Relaxed point defects in BiZrO4 (P-1)

Each is one defect in a periodic cell, named by the atoms that it adds and removes. Nearby atoms may have rearranged, and its site needn't be the most stable one. Unless it was free, the lattice is the bulk crystal's, which may come from another functional.

One Zr vacancy (Bi12O48Zr11, charge -1, atomic moments summing to 0.9 μB), loosely relaxed in r2SCAN:
71
Lattice="-5.3689 0.985 -7.7938 5.8971 -7.8208 -0.061 -4.8389 -8.4836 7.3844" pbc="T T T"
Bi -4.01 -0.211 -6.755
O -2.958 -2.393 -6.492
O 0.528 -6.301 -6.13
O -0.215 -3.944 -5.388
Zr -6.667 -2.104 -5.372
O -1.803 -7.871 -5.174
Zr -1.07 -5.952 -4.812
O -2.712 -4.614 -4.718
O -5.01 -1.007 -4.739
O -1.51 -9.869 -3.507
O -5.157 -5.675 -3.436
O -2.181 -2.265 -3.378
Zr -3.1 -8.491 -3.273
O 0.17 -5.741 -3.228
Zr -3.751 -0.842 -3.136
O -2.429 -6.534 -2.982
Zr -3.581 -4.564 -2.774
O -3.984 -10.523 -2.702
O 2.94 -6.71 -2.728
Zr 1.796 -4.509 -2.607
O -4.65 -2.825 -2.559
O 0.648 -2.919 -2.382
O -4.805 -8.152 -2.058
O 0.563 -8.282 -1.841
Bi -5.827 -10.04 -1.744
O -1.463 -11.979 -1.604
Bi -0.546 -10.106 -1.57
Bi -6.313 -6.522 -1.57
O -1.936 -4.279 -1.503
Bi -1.072 -2.344 -1.434
O -2.102 -8.739 -1.252
Bi -0.877 -6.493 -1.253
O 3.18 -8.893 -1.178
O -7.256 -8.624 -1.076
O -4.026 -12.935 -1.021
O -4.481 -5.211 -0.918
O 0.986 -5.225 -0.763
O -5.143 -10.228 0.19
O 0.169 -10.286 0.372
O -7.579 -6.428 0.549
O -0.427 -2.54 0.549
O 3.326 -6.604 0.694
O -2.259 -6.452 0.826
Bi 1.923 -8.941 0.915
Bi -3.451 -8.798 0.946
Bi -3.268 -12.932 0.965
O -2.436 -11.044 1.148
Bi -3.891 -5.146 1.093
O -2.971 -3.259 1.122
Bi 1.613 -5.282 1.203
O 0.549 -7.09 1.42
O -4.923 -7.004 1.355
O 0.238 -12.5 2.103
Zr -6.028 -10.593 2.137
O -1.546 -8.7 2.292
O -0.185 -4.791 2.28
Zr -0.758 -10.633 2.377
O -7.327 -8.625 2.403
O -4.624 -9.424 2.663
Zr -6.513 -6.739 2.666
Zr -1.182 -6.744 2.781
O -2.295 -13.353 2.859
O 1.008 -9.714 2.913
O -2.758 -5.185 3.004
O -1.486 -11.206 4.206
O 0.577 -14.35 4.307
O -2.345 -7.182 4.545
Zr 2.334 -13.332 4.838
O -1.33 -13.015 6.094
Bi -0.423 -15.051 6.195
O -4.987 -8.852 6.21

One Zr vacancy (Bi12O48Zr11, charge -3, atomic moments summing to 0.9 μB), loosely relaxed in r2SCAN:
71
Lattice="-5.3689 0.985 -7.7938 5.8971 -7.8208 -0.061 -4.8389 -8.4836 7.3844" pbc="T T T"
Bi -4.011 -0.207 -6.824
O -2.972 -2.408 -6.466
O 0.474 -6.272 -6.148
O -0.236 -3.923 -5.388
Zr -6.659 -2.088 -5.379
O -1.807 -7.865 -5.179
Zr -1.107 -5.927 -4.82
O -2.729 -4.568 -4.653
O -5.012 -1.011 -4.714
O -1.495 -9.837 -3.513
O -5.16 -5.675 -3.453
O -2.139 -2.229 -3.377
Zr -3.104 -8.497 -3.273
O 0.147 -5.744 -3.226
Zr -3.723 -0.823 -3.156
O -2.444 -6.543 -2.982
O 2.894 -6.696 -2.813
O -3.973 -10.531 -2.718
Zr -3.611 -4.584 -2.735
Zr 1.822 -4.539 -2.595
O -4.632 -2.821 -2.561
O 0.66 -2.973 -2.413
O -4.775 -8.169 -2.049
Bi -5.825 -10.041 -1.76
O 0.589 -8.272 -1.824
O -1.434 -11.951 -1.645
Bi -0.53 -10.095 -1.587
Bi -6.338 -6.553 -1.541
O -1.912 -4.283 -1.515
Bi -1.043 -2.364 -1.449
O -2.087 -8.733 -1.261
Bi -0.867 -6.487 -1.265
O 3.204 -8.906 -1.187
O -7.256 -8.685 -1.129
O -3.944 -12.929 -1.027
O -4.443 -5.189 -0.889
O 0.994 -5.249 -0.741
O -5.141 -10.226 0.186
O 0.164 -10.265 0.362
O -0.439 -2.594 0.546
O -7.599 -6.421 0.621
O 3.246 -6.613 0.839
O -2.261 -6.442 0.84
Bi 1.926 -8.921 0.909
Bi -3.459 -8.791 0.938
Bi -3.284 -12.929 0.97
O -2.438 -11.035 1.126
Bi -3.894 -5.143 1.113
O -2.986 -3.249 1.138
Bi 1.599 -5.293 1.245
O 0.506 -7.094 1.421
O -4.932 -7.003 1.362
O 0.223 -12.484 2.085
Zr -6.028 -10.568 2.127
O -1.561 -8.697 2.287
O -0.2 -4.792 2.305
Zr -0.764 -10.622 2.357
O -7.286 -8.641 2.387
O -4.585 -9.44 2.664
Zr -6.557 -6.732 2.667
Zr -1.203 -6.74 2.803
O -2.318 -13.3 2.863
O 1.002 -9.701 2.907
O -2.756 -5.155 3.012
O -1.458 -11.193 4.173
O 0.578 -14.337 4.257
O -2.374 -7.191 4.518
Zr 2.318 -13.37 4.847
O -1.35 -12.968 6.112
Bi -0.412 -15.117 6.224
O -4.871 -8.97 6.206

One O vacancy (Bi12O47Zr12, charge +4), loosely relaxed in r2SCAN:
71
Lattice="-5.3689 0.985 -7.7938 5.8971 -7.8208 -0.061 -4.8389 -8.4836 7.3844" pbc="T T T"
Bi -4.045 -0.335 -6.735
O -2.965 -2.403 -6.469
O 0.538 -6.249 -6.208
Zr -6.672 -2.145 -5.381
O -0.364 -3.877 -5.314
O -1.801 -7.927 -5.168
Zr -1.122 -6.002 -4.825
O -2.817 -4.766 -4.769
O -4.987 -1.011 -4.788
O -1.61 -10.016 -3.525
O -5.254 -5.648 -3.368
O -2.235 -2.344 -3.408
Zr -3.117 -8.498 -3.292
O 0.211 -5.757 -3.292
Zr -3.753 -0.818 -3.161
O -2.409 -6.552 -2.997
O -4.077 -10.545 -2.751
O 2.987 -6.647 -2.786
Zr -3.537 -4.526 -2.806
Zr 1.822 -4.607 -2.688
O -4.623 -2.794 -2.56
O -4.812 -8.166 -2.029
O 0.564 -8.279 -1.894
Bi -5.865 -10.046 -1.769
O -1.418 -12.011 -1.602
Bi -0.526 -10.11 -1.617
O -7.461 -8.721 -1.487
Bi -6.157 -6.432 -1.511
O -1.873 -4.292 -1.54
Bi -1.061 -2.389 -1.488
O -2.119 -8.78 -1.283
Bi -0.84 -6.506 -1.289
O 3.341 -8.745 -1.218
O -3.959 -13.01 -1.031
O -4.361 -5.176 -0.939
O 1.01 -5.167 -0.825
O -5.225 -10.116 0.218
O 0.088 -10.205 0.366
O -0.456 -2.484 0.512
O 3.35 -6.604 0.654
Bi -3.395 -8.783 0.756
O -2.252 -6.617 0.803
Bi 1.94 -8.949 0.905
Bi -3.499 -12.798 1.016
O -2.486 -11.024 1.074
Bi -3.816 -5.234 1.067
O -5.01 -7.048 1.225
Bi 1.604 -5.312 1.158
O -2.968 -3.334 1.15
O 0.518 -7.156 1.36
O 0.306 -12.573 2.099
Zr -6.092 -10.478 2.128
O -0.194 -4.835 2.208
Zr -0.656 -10.735 2.253
O -7.221 -8.616 2.428
O -2.205 -13.412 2.636
O -1.766 -8.84 2.561
O -4.48 -9.425 2.816
Zr -6.367 -6.752 2.79
Zr -1.124 -6.824 2.752
O 0.964 -9.682 2.881
O -2.695 -5.362 2.995
O -1.681 -11.063 4.083
O 0.703 -14.392 4.338
Zr -3.095 -9.381 4.341
O -2.458 -7.409 4.625
Zr 2.418 -13.227 4.839
O -4.11 -11.329 4.889
O -4.817 -8.955 5.799
O -1.271 -13.001 5.951
Bi -0.37 -15.146 6.158

One O vacancy (Bi12O47Zr12, charge -2), loosely relaxed in r2SCAN:
71
Lattice="-5.3689 0.985 -7.7938 5.8971 -7.8208 -0.061 -4.8389 -8.4836 7.3844" pbc="T T T"
O -2.796 -2.288 -6.417
O 0.497 -6.264 -6.168
Zr -6.54 -2.028 -5.377
O -1.871 -7.855 -5.107
Zr -1.182 -5.909 -4.912
O -4.906 -0.937 -4.761
O -2.767 -4.539 -4.672
O -1.396 -9.816 -3.533
O -5.184 -5.692 -3.351
O -2.123 -2.215 -3.351
Zr -3.147 -8.577 -3.292
O 0.105 -5.683 -3.237
Zr -3.687 -0.787 -3.167
O 2.803 -6.656 -3.041
O -2.435 -6.535 -2.897
Zr 1.765 -4.584 -2.891
O -3.783 -10.527 -2.832
Zr -3.555 -4.555 -2.76
O -4.579 -2.803 -2.544
O 0.676 -2.915 -2.414
O -4.749 -8.251 -2.005
O 0.599 -8.258 -1.868
O -1.361 -12.002 -1.693
Bi -5.807 -10.188 -1.636
Bi -0.493 -10.117 -1.625
O -1.887 -4.252 -1.493
O -7.418 -8.661 -1.415
Bi -6.152 -6.528 -1.413
Bi -1.074 -2.341 -1.433
O -2.014 -8.653 -1.277
Bi -0.93 -6.609 -1.305
O 3.237 -8.817 -1.179
Bi 4.264 -6.64 -1.169
O 2.681 -4.802 -1.168
O -4.087 -12.75 -1.019
O -4.359 -5.132 -0.851
O 0.048 -10.151 0.381
O -5.158 -9.921 0.406
O -0.336 -2.555 0.505
Bi -8.681 -8.713 0.607
O -7.592 -6.441 0.575
O -2.157 -6.508 0.778
Bi -3.291 -12.936 0.88
Bi -3.378 -8.772 0.923
O 3.232 -6.704 0.943
O -2.436 -11.026 0.991
Bi 1.865 -8.868 1.009
Bi -3.757 -5.186 1.135
Bi 1.59 -5.207 1.07
O -4.874 -7.031 1.294
O -2.913 -3.294 1.252
O 0.405 -7.247 1.514
O 0.317 -12.495 2.016
O -4.99 -12.365 2.036
Zr -6.006 -10.562 2.159
Zr -0.781 -10.782 2.286
O -7.108 -8.633 2.369
O -0.33 -4.791 2.444
Zr -6.485 -6.704 2.62
O -2.114 -13.099 2.711
O -1.751 -8.82 2.678
Zr -1.077 -6.781 2.819
O 0.922 -9.744 2.901
O -4.384 -9.45 2.888
O -2.843 -5.517 3.056
O -1.776 -11.044 4.095
O 0.528 -14.248 4.235
Zr -3.087 -9.421 4.495
O -2.475 -7.435 4.777
Zr 2.285 -13.37 4.903
O -4.791 -9.017 5.788

One O vacancy (Bi12O47Zr12, charge -4), loosely relaxed in r2SCAN:
71
Lattice="-5.3689 0.985 -7.7938 5.8971 -7.8208 -0.061 -4.8389 -8.4836 7.3844" pbc="T T T"
O -2.759 -2.273 -6.473
O 0.504 -6.226 -6.182
Zr -6.559 -2.012 -5.339
O -1.797 -7.833 -5.084
Zr -1.164 -5.88 -4.924
O -4.906 -0.912 -4.793
O -2.719 -4.464 -4.656
O -1.499 -9.924 -3.579
O -1.928 -1.965 -3.354
O -5.237 -5.688 -3.346
O 0.111 -5.685 -3.256
Zr -3.09 -8.605 -3.205
Zr -3.721 -0.808 -3.157
O 2.825 -6.649 -3.141
O -2.419 -6.531 -2.91
O -3.833 -10.563 -2.767
Zr -3.574 -4.611 -2.76
O -4.366 -2.808 -2.766
O 0.674 -2.935 -2.387
O -4.731 -8.277 -1.949
O 0.676 -8.211 -1.899
O -1.603 -12.304 -1.557
Bi -0.436 -10.303 -1.558
Bi -5.803 -10.175 -1.622
O -1.905 -4.234 -1.538
O -7.43 -8.638 -1.405
Bi -6.264 -6.497 -1.4
Bi -1.087 -2.34 -1.419
O -1.986 -8.608 -1.282
Bi -0.866 -6.689 -1.329
Bi 4.213 -6.659 -1.194
O 2.607 -4.885 -1.186
O 3.201 -8.857 -1.126
O -4.248 -12.742 -1.01
O -4.471 -4.997 -0.827
O -5.064 -9.977 0.389
O -0.337 -2.604 0.503
O 0.022 -9.993 0.6
Bi -8.702 -8.699 0.581
O -7.615 -6.447 0.567
Bi -3.285 -12.889 0.823
O -2.151 -6.484 0.762
Bi -3.319 -8.763 0.864
O -2.39 -11.008 0.968
O 3.24 -6.652 0.959
Bi 1.848 -8.868 1.075
Bi -3.766 -5.182 1.128
Bi 1.582 -5.179 1.087
O -4.867 -7.023 1.259
O -2.923 -3.29 1.253
O 0.417 -7.216 1.545
O 0.328 -12.499 2.046
O -4.942 -12.336 2.064
Zr -5.983 -10.54 2.135
O -7.071 -8.604 2.221
Zr -0.731 -10.747 2.316
O -0.362 -4.791 2.451
Zr -6.5 -6.703 2.605
O -2.117 -13.08 2.677
O -1.73 -8.82 2.661
Zr -1.11 -6.781 2.822
O -4.347 -9.439 2.854
O 0.97 -9.728 3.01
O -2.88 -5.557 3.053
O -1.797 -11.045 4.115
O 0.513 -14.318 4.235
Zr -3.081 -13.068 4.457
Zr -3.113 -9.449 4.485
O -2.501 -7.497 4.712
Zr 2.256 -13.401 4.912
O -4.776 -9.025 5.836

One interstitial Bi atom (Bi13O48Zr12, charge +1), loosely relaxed in r2SCAN:
73
Lattice="-5.3689 0.985 -7.7938 5.8971 -7.8208 -0.061 -4.8389 -8.4836 7.3844" pbc="T T T"
Bi -4.019 -0.045 -6.68
O 0.096 -6.267 -6.439
O -3.057 -2.392 -6.421
Zr -6.577 -1.941 -5.521
O -1.951 -7.9 -5.288
O -0.872 -3.936 -5.329
Zr -1.371 -5.927 -4.893
O -4.989 -0.857 -4.731
O -3.128 -4.749 -4.636
O -1.555 -9.823 -3.715
Zr -3.138 -8.536 -3.408
O 0.116 -5.706 -3.425
O -1.991 -2.185 -3.409
O -5.261 -5.912 -3.347
Zr -3.554 -0.769 -3.214
O -2.51 -6.597 -3.033
O 2.842 -6.613 -2.971
O -4.515 -2.779 -2.751
Zr -3.708 -4.655 -2.72
Zr 1.776 -4.799 -2.605
O -1.277 -11.781 -2.082
Bi -0.395 -9.885 -1.943
O -4.615 -8.363 -1.86
O 0.736 -8.145 -1.898
Bi -5.784 -10.224 -1.615
O -1.945 -4.34 -1.598
Bi -6.139 -6.932 -1.524
Bi -1.011 -2.466 -1.527
O -2.041 -8.76 -1.39
Bi -0.914 -6.475 -1.333
O 3.345 -8.879 -1.216
O -3.714 -12.887 -0.988
O -7.163 -8.829 -0.883
O -4.486 -5.165 -0.813
O 0.849 -5.141 -0.75
Bi -0.833 -12.331 -0.017
O 0.211 -10.387 0.001
O -4.926 -10.418 0.258
O -0.381 -2.522 0.44
O -2.166 -6.582 0.721
Bi 1.868 -8.872 0.819
Bi -3.283 -8.813 0.767
O 2.967 -6.687 0.841
O -1.915 -14.28 1.034
O -2.107 -10.897 1.097
Bi -3.675 -12.803 1.217
Bi -3.711 -5.271 1.164
Bi 1.472 -5.27 1.23
O -2.949 -3.357 1.183
O -4.925 -7.027 1.335
O 0.368 -7.143 1.361
O 0.357 -12.446 2.031
Zr -6.144 -10.494 2.022
O -0.331 -4.786 2.268
O -7.193 -8.661 2.41
O -1.811 -8.747 2.542
Zr -0.655 -14.467 2.711
Zr -0.776 -10.74 2.658
O -4.381 -9.562 2.703
O 0.899 -9.638 2.84
Zr -1.121 -6.828 2.799
O -2.781 -5.565 3.059
O -1.798 -12.697 3.256
O 0.688 -14.545 4.258
Zr -3.307 -9.355 4.359
O -1.499 -10.378 4.476
O -2.499 -7.524 4.814
Zr 2.233 -13.439 4.891
O 1.197 -11.622 4.853
O -4.023 -11.404 4.857
O -4.694 -9.106 5.86
O -1.379 -13.004 6.125
Bi -0.275 -15.224 6.438

One interstitial Bi atom (Bi13O48Zr12, charge +3), loosely relaxed in r2SCAN:
73
Lattice="-5.3689 0.985 -7.7938 5.8971 -7.8208 -0.061 -4.8389 -8.4836 7.3844" pbc="T T T"
Bi -3.975 -0.217 -6.716
O -2.979 -2.407 -6.467
O 0.284 -6.327 -6.221
Zr -6.586 -1.971 -5.447
O -1.893 -7.844 -5.258
O -0.415 -3.94 -5.314
Zr -1.309 -5.924 -4.801
O -4.932 -0.934 -4.73
O -2.882 -4.519 -4.594
O -1.489 -9.697 -3.63
O -5.239 -5.778 -3.35
O -2.056 -2.224 -3.361
Zr -3.113 -8.473 -3.35
O 0.054 -5.789 -3.251
Zr -3.605 -0.8 -3.15
O -2.542 -6.532 -3.008
O -4.07 -10.591 -2.839
O 2.902 -6.684 -2.827
Zr -3.669 -4.574 -2.687
O -4.57 -2.742 -2.579
Zr 1.695 -4.807 -2.54
O -1.31 -11.721 -2.016
O -4.712 -8.325 -1.941
Bi -0.462 -9.818 -1.807
O 0.723 -8.129 -1.775
Bi -5.835 -10.189 -1.741
Bi -6.186 -6.866 -1.624
O -1.933 -4.305 -1.518
Bi -1.019 -2.434 -1.477
O -7.379 -8.769 -1.386
O -2.121 -8.688 -1.32
O 3.342 -8.868 -1.158
Bi -0.96 -6.435 -1.225
O -3.732 -12.89 -0.924
O -4.424 -5.112 -0.756
O 0.848 -5.161 -0.665
Bi -0.728 -12.361 -0.012
O -5.21 -10.148 0.231
O -0.024 -10.235 0.264
O -0.403 -2.496 0.498
Bi 1.964 -8.788 0.826
Bi -3.47 -8.731 0.792
O -2.227 -6.557 0.848
O -7.721 -6.5 0.842
O 3.051 -6.65 0.906
O -2.382 -11.2 1.076
Bi -3.496 -13.021 1.173
Bi 1.504 -5.278 1.295
Bi -3.746 -5.208 1.261
O -2.99 -3.293 1.251
O 0.408 -7.119 1.449
O -4.943 -6.992 1.386
O 0.248 -12.417 2.134
Zr -6.115 -10.565 2.108
O -0.285 -4.782 2.329
Zr -0.679 -10.483 2.411
O -7.175 -8.671 2.433
O -1.839 -8.757 2.489
Zr -0.702 -14.546 2.737
O -4.412 -9.569 2.739
Zr -1.158 -6.779 2.819
O 0.928 -9.501 2.899
O -2.316 -13.17 2.968
O -2.747 -5.389 3.135
O -1.552 -10.804 4.172
O 0.634 -14.427 4.268
Zr -3.215 -9.468 4.376
O -2.477 -7.515 4.684
Zr 2.234 -13.399 4.935
O -4.066 -11.442 4.898
O -4.726 -9.094 5.758
O -1.361 -13.003 6.007
Bi -0.345 -15.205 6.303

One interstitial Bi atom (Bi13O48Zr12, charge +5), loosely relaxed in r2SCAN:
73
Lattice="-5.3689 0.985 -7.7938 5.8971 -7.8208 -0.061 -4.8389 -8.4836 7.3844" pbc="T T T"
Bi -3.991 -0.297 -6.757
O -2.967 -2.397 -6.478
O 0.369 -6.343 -6.218
Zr -6.54 -2.008 -5.398
O -0.381 -3.946 -5.333
O -1.83 -7.888 -5.197
Zr -1.252 -5.94 -4.784
O -4.902 -0.94 -4.755
O -2.828 -4.501 -4.605
O -1.5 -9.856 -3.587
O -2.054 -2.206 -3.36
Zr -3.068 -8.503 -3.317
O -5.224 -5.774 -3.335
O 0.087 -5.754 -3.242
Zr -3.587 -0.778 -3.16
O -2.529 -6.535 -2.999
O -4.067 -10.618 -2.899
O 2.964 -6.69 -2.838
Zr -3.645 -4.581 -2.757
Zr 1.757 -4.735 -2.582
O -4.571 -2.757 -2.602
O 0.719 -2.97 -2.486
O -4.684 -8.357 -1.928
O -1.254 -11.817 -1.801
Bi -0.412 -9.815 -1.804
O 0.746 -8.119 -1.805
Bi -5.791 -10.224 -1.731
Bi -6.192 -6.903 -1.628
O -2.006 -4.32 -1.467
Bi -1.053 -2.455 -1.459
O -7.348 -8.808 -1.433
O -2.073 -8.715 -1.313
Bi -0.89 -6.425 -1.248
O 3.32 -8.889 -1.134
O -3.8 -12.845 -0.942
O 0.917 -5.18 -0.705
O -4.598 -4.988 -0.642
Bi -0.611 -12.279 0.089
O -5.17 -10.169 0.239
O 0.05 -10.273 0.276
O -0.372 -2.544 0.509
O -7.505 -6.249 0.611
Bi -3.466 -8.727 0.792
O -2.175 -6.58 0.829
Bi 2.031 -8.792 0.876
O 3.098 -6.687 0.935
O -2.258 -11.261 1.036
Bi -3.491 -13.011 1.11
Bi 1.548 -5.288 1.26
Bi -3.645 -5.225 1.288
O -2.959 -3.3 1.297
O 0.455 -7.134 1.427
O -4.86 -6.988 1.402
O 0.243 -12.428 2.043
Zr -6.098 -10.577 2.112
O -0.23 -4.812 2.321
O -7.155 -8.645 2.375
Zr -0.663 -10.44 2.506
O -1.819 -8.781 2.517
Zr -0.639 -14.582 2.737
O -4.39 -9.581 2.73
Zr -1.084 -6.806 2.809
O -2.334 -13.326 2.869
O 0.945 -9.473 2.949
O -2.676 -5.43 3.162
O 0.675 -14.416 4.249
O -1.627 -10.97 4.153
Zr -3.241 -9.496 4.408
O -2.477 -7.544 4.717
Zr 2.264 -13.43 4.938
O -4.735 -9.121 5.785
O -1.348 -13.023 6.036
Bi -0.361 -15.214 6.309

One interstitial Bi atom (Bi13O48Zr12, charge -1), loosely relaxed in r2SCAN:
73
Lattice="-5.3689 0.985 -7.7938 5.8971 -7.8208 -0.061 -4.8389 -8.4836 7.3844" pbc="T T T"
Bi -4.012 -0.103 -6.764
O -2.897 -2.415 -6.498
O 0.241 -6.341 -6.231
Zr -6.572 -2 -5.459
O -1.9 -7.902 -5.269
O -0.669 -3.966 -5.143
Zr -1.301 -5.963 -4.826
O -4.925 -0.954 -4.77
O -3.053 -4.721 -4.649
O -1.371 -9.643 -3.618
Zr -3.133 -8.55 -3.354
O -2.09 -2.317 -3.374
O 0.076 -5.856 -3.273
O -5.269 -5.783 -3.345
Zr -3.606 -0.867 -3.206
O 2.843 -6.751 -2.961
O -2.513 -6.564 -3.003
Zr -3.661 -4.625 -2.731
O -4.594 -2.81 -2.673
Zr 1.739 -4.819 -2.624
O 0.746 -2.983 -2.511
O -1.371 -11.731 -1.987
O -4.605 -8.263 -1.919
Bi -0.418 -9.873 -1.789
O 0.76 -8.173 -1.811
Bi -5.779 -10.344 -1.634
Bi -6.149 -6.904 -1.564
O -1.96 -4.36 -1.51
Bi -1.023 -2.486 -1.492
O -2.091 -8.772 -1.284
O -7.409 -8.7 -1.339
Bi -0.932 -6.476 -1.267
O 3.301 -8.967 -1.213
O -3.95 -12.811 -1.132
O -4.492 -5.078 -0.782
O 0.728 -5.08 -0.7
Bi -0.825 -12.359 0.044
O 0.226 -10.333 0.171
O -4.934 -10.335 0.432
O -0.426 -2.503 0.488
Bi -3.331 -8.832 0.84
Bi 1.965 -8.825 0.824
O -7.708 -6.574 0.831
O -2.187 -6.52 0.785
O 3.094 -6.66 0.859
Bi -3.672 -12.839 1.109
O -2.123 -10.843 1.095
Bi 1.561 -5.26 1.189
Bi -3.742 -5.221 1.195
O -2.97 -3.307 1.224
O 0.41 -7.096 1.328
O -4.944 -6.976 1.329
O 0.303 -12.395 2.093
Zr -6.046 -10.522 2.124
O -0.22 -4.767 2.271
O -7.172 -8.725 2.399
Zr -0.672 -10.531 2.525
O -1.73 -8.679 2.547
Zr -0.745 -14.556 2.649
Zr -1.085 -6.751 2.777
O -4.366 -9.502 2.853
O 0.936 -9.414 2.853
O -2.138 -13.069 2.993
O -2.673 -5.38 3.054
O 0.602 -14.424 4.173
O -1.63 -10.767 4.197
Zr -3.177 -9.421 4.494
O 1.452 -11.526 4.661
O -2.5 -7.466 4.733
Zr 2.215 -13.373 4.839
O -4.73 -9.138 5.826
O -1.569 -13.237 6.071
Bi -0.39 -15.162 6.225

One interstitial Bi atom (Bi13O48Zr12, charge -3), loosely relaxed in r2SCAN:
73
Lattice="-5.3689 0.985 -7.7938 5.8971 -7.8208 -0.061 -4.8389 -8.4836 7.3844" pbc="T T T"
Bi -4.03 -0.107 -6.741
O -2.857 -2.424 -6.477
O 0.292 -6.35 -6.204
Zr -6.575 -2.094 -5.386
O -1.848 -7.862 -5.172
O -0.588 -3.933 -5.048
Zr -1.22 -5.949 -4.773
O -4.905 -0.961 -4.762
O -2.986 -4.776 -4.668
O -1.282 -9.574 -3.532
O -5.239 -5.786 -3.404
Zr -3.066 -8.526 -3.342
O -2.157 -2.34 -3.332
O 0.088 -5.855 -3.183
Zr -3.648 -0.856 -3.165
O -2.459 -6.543 -2.964
O 2.874 -6.765 -2.896
Zr -3.625 -4.609 -2.732
Zr 1.74 -4.727 -2.622
O -4.629 -2.817 -2.581
O 0.691 -2.954 -2.489
O -4.564 -8.278 -1.931
O -1.432 -11.733 -1.827
O 0.737 -8.179 -1.759
Bi -5.681 -10.366 -1.664
Bi -0.442 -9.888 -1.664
Bi -6.063 -6.87 -1.6
O -7.336 -8.737 -1.42
O -1.934 -4.335 -1.448
Bi -1.029 -2.468 -1.409
O -4.062 -12.651 -1.24
O 3.315 -8.937 -1.182
O -2.102 -8.753 -1.226
Bi -0.916 -6.485 -1.212
O -4.327 -5.323 -0.98
O 0.773 -5.097 -0.698
Bi -0.671 -12.445 0.139
O 0.31 -10.307 0.288
O -5.004 -10.286 0.449
O -0.315 -2.543 0.538
O -7.734 -6.473 0.701
O 3.219 -6.61 0.845
Bi 2.07 -8.866 0.883
Bi -3.467 -8.716 0.934
O -2.17 -6.637 0.894
Bi -3.67 -12.787 1.035
O -2.052 -10.965 1.05
Bi 1.641 -5.28 1.171
Bi -3.703 -5.156 1.19
O -2.793 -3.105 1.182
O -5.108 -7.128 1.257
O 0.468 -7.101 1.317
Zr -6.067 -10.527 2.181
O 0.005 -12.456 2.315
O -0.086 -4.776 2.251
O -7.213 -8.727 2.437
Zr -0.677 -10.525 2.528
Zr -0.757 -14.561 2.645
O -1.775 -8.728 2.675
Zr -1.037 -6.749 2.718
O -2.414 -13.32 2.903
O -4.398 -9.5 2.905
O 0.967 -9.427 2.879
O -2.372 -5.187 3.146
O 0.648 -14.441 4.104
O -1.745 -10.982 4.138
Zr -3.13 -9.451 4.532
O 1.551 -11.507 4.595
Zr 2.284 -13.376 4.786
O -2.551 -7.446 4.753
O -4.687 -9.138 5.895
O -1.561 -13.203 6.06
Bi -0.382 -15.128 6.184

One interstitial Bi atom (Bi13O48Zr12, charge +2, atomic moments summing to 0.9 μB), loosely relaxed in r2SCAN:
73
Lattice="-5.3689 0.985 -7.7938 5.8971 -7.8208 -0.061 -4.8389 -8.4836 7.3844" pbc="T T T"
Bi -4.03 -0.086 -6.7
O 0.129 -6.26 -6.409
O -3.018 -2.398 -6.44
Zr -6.575 -1.973 -5.5
O -1.935 -7.903 -5.281
O -0.692 -3.917 -5.254
Zr -1.35 -5.949 -4.868
O -4.981 -0.88 -4.736
O -3.008 -4.656 -4.637
O -1.548 -9.824 -3.691
Zr -3.135 -8.537 -3.406
O -5.231 -5.891 -3.384
O 0.12 -5.758 -3.392
O -2.015 -2.188 -3.411
Zr -3.576 -0.77 -3.201
O -2.515 -6.593 -3.039
O 2.859 -6.618 -2.943
Zr -3.69 -4.635 -2.731
O -4.534 -2.772 -2.7
Zr 1.751 -4.791 -2.601
O -1.28 -11.787 -2.053
Bi -0.417 -9.881 -1.895
O -4.617 -8.365 -1.866
O 0.73 -8.154 -1.863
Bi -5.793 -10.225 -1.624
Bi -6.131 -6.929 -1.582
O -1.933 -4.336 -1.601
Bi -1.019 -2.46 -1.517
O -2.063 -8.75 -1.38
Bi -0.916 -6.474 -1.322
O 3.345 -8.871 -1.216
O -3.729 -12.887 -0.996
O -7.165 -8.809 -0.913
O -4.464 -5.138 -0.816
O 0.848 -5.141 -0.737
Bi -0.771 -12.379 -0.021
O 0.092 -10.349 0.113
O -4.955 -10.427 0.258
O -0.388 -2.524 0.453
Bi -3.332 -8.79 0.736
O -2.18 -6.595 0.737
Bi 1.874 -8.883 0.83
O 3.004 -6.675 0.857
O -1.967 -14.242 1.03
Bi -3.657 -12.828 1.143
O -2.232 -11.033 1.07
Bi -3.71 -5.264 1.172
Bi 1.494 -5.275 1.231
O -2.951 -3.352 1.187
O -4.96 -7.004 1.309
O 0.398 -7.147 1.374
Zr -6.145 -10.464 2.041
O 0.35 -12.448 2.066
O -0.3 -4.803 2.277
O -7.194 -8.637 2.403
O -1.806 -8.785 2.47
Zr -0.79 -10.723 2.612
Zr -0.661 -14.461 2.739
O -4.401 -9.515 2.701
O 0.894 -9.644 2.846
Zr -1.119 -6.849 2.776
O -2.756 -5.537 3.058
O -1.876 -12.716 3.21
O 0.693 -14.529 4.251
O -1.499 -10.397 4.441
Zr -3.313 -9.363 4.353
O -2.481 -7.53 4.755
Zr 2.249 -13.417 4.879
O 1.208 -11.624 4.869
O -4.037 -11.402 4.857
O -4.695 -9.103 5.854
O -1.385 -13.005 6.098
Bi -0.315 -15.221 6.388
